Relaxed structures: Fm-3m LaSe(100) on Cmce LaOS(201)

3 cells of LaSe(100) on 1 of LaOS(201), with [001] along [010]; the film is strained by −2.6% and −2.9% in the plane and +0.8% along its normal. The learned potential PET-MAD placed the film on the substrate, for up to three pairs of terminations. DFT then relaxed up to 6 Å on each side of the interface, with the rest of the substrate held and the rest of the film rigid, and the same atoms of each slab alone.

The interface (30 La, 18 O, 18 S and 12 Se atoms), relaxed in r2SCAN+rVV10:
78
Lattice="5.9275 0 0 -2.9637 8.8638 0 0 0 44.8" pbc="T T F"
S 4.667 0.843 6.541
O 1.775 4.88 6.637
La 0.291 3.347 7.038
S 0.141 0.544 8.065
La 2.875 5.381 8.423
O 4.566 3.624 8.66
O 1.632 3.463 8.925
La 3.195 1.593 9.091
S 0.786 7.49 9.302
S -0.757 6.521 10.376
La 0.094 3.405 10.702
O 1.579 1.47 10.932
O 4.525 1.611 11.021
La 2.972 8.54 11.288
S 2.227 5.52 11.504
S 3.703 4.492 12.614
La 2.964 1.43 12.849
O -1.514 8.43 13.165
O 1.45 8.43 13.165
La 0 6.566 13.481
S 0.739 3.503 13.715
S -0.739 2.513 14.817
La 2.964 8.315 15.052
O -1.45 6.451 15.368
O 1.514 6.451 15.368
La 2.964 4.587 15.684
S 2.224 1.524 15.918
S 3.703 0.535 17.02
La 0 6.336 17.255
O 1.45 4.472 17.571
O 4.413 4.472 17.571
La 0 2.608 17.887
S -2.224 8.409 18.122
S 2.224 7.42 19.224
La 2.964 4.357 19.458
O 1.514 2.494 19.774
O 4.478 2.494 19.774
La 2.964 0.629 20.09
S -0.739 6.431 20.325
S 0.799 5.416 21.382
La -0.034 2.43 21.645
O 1.459 0.613 21.977
O 4.447 0.551 21.953
La 2.937 7.535 22.191
S 3.455 4.037 22.851
La 3.001 0.542 23.845
O -1.477 7.421 23.962
O 1.434 7.442 24.059
La -0.085 5.619 24.285
S -0.479 1.769 25.561
La 3.04 7.475 25.842
O -1.301 5.745 26.41
S 1.58 5.097 26.479
S 2.414 0.099 26.632
La 3.89 3.698 27.024
La 0.074 6.794 28.362
La 0.617 1.278 28.642
Se 3.069 7.244 29.121
Se 3.479 1.363 29.341
Se -0.088 4.049 29.318
Se 0.239 7.163 32.028
Se 0.326 1.253 32.064
La 3.282 1.274 32.236
La 0.245 4.209 32.229
Se 3.206 4.225 32.223
La 3.203 7.16 32.183
Se 3.23 1.262 35.23
Se 0.266 4.217 35.23
Se 3.23 7.171 35.23
La 0.267 1.263 35.285
La 3.231 4.217 35.285
La 0.267 7.172 35.285
La 3.227 1.269 38.146
La 0.263 4.223 38.146
La 3.227 7.178 38.146
Se 0.263 1.269 38.483
Se 3.227 4.223 38.483
Se 0.263 7.178 38.483

The strained slab of Fm-3m LaSe(100) alone (12 La and 12 Se atoms), relaxed in r2SCAN+rVV10:
24
Lattice="5.9275 0 0 -2.9637 8.8638 0 0 0 23.04" pbc="T T F"
Se 3.465 1.516 6.723
Se 0.501 4.47 6.723
Se -2.462 7.425 6.723
La 0.502 1.516 7.075
La 3.465 4.47 7.075
La 0.502 7.425 7.075
La 3.467 1.514 9.888
La 0.503 4.468 9.888
La -2.461 7.423 9.888
Se 0.503 1.514 10.03
Se 3.467 4.468 10.03
Se 0.503 7.423 10.03
Se 3.467 1.512 13.009
Se 0.504 4.467 13.009
Se -2.46 7.421 13.009
La 0.505 1.512 13.065
La 3.469 4.467 13.065
La 0.505 7.422 13.065
La 3.464 1.518 15.925
La 0.501 4.473 15.925
La -2.463 7.428 15.925
Se 0.501 1.518 16.263
Se 3.465 4.473 16.263
Se 0.501 7.428 16.263
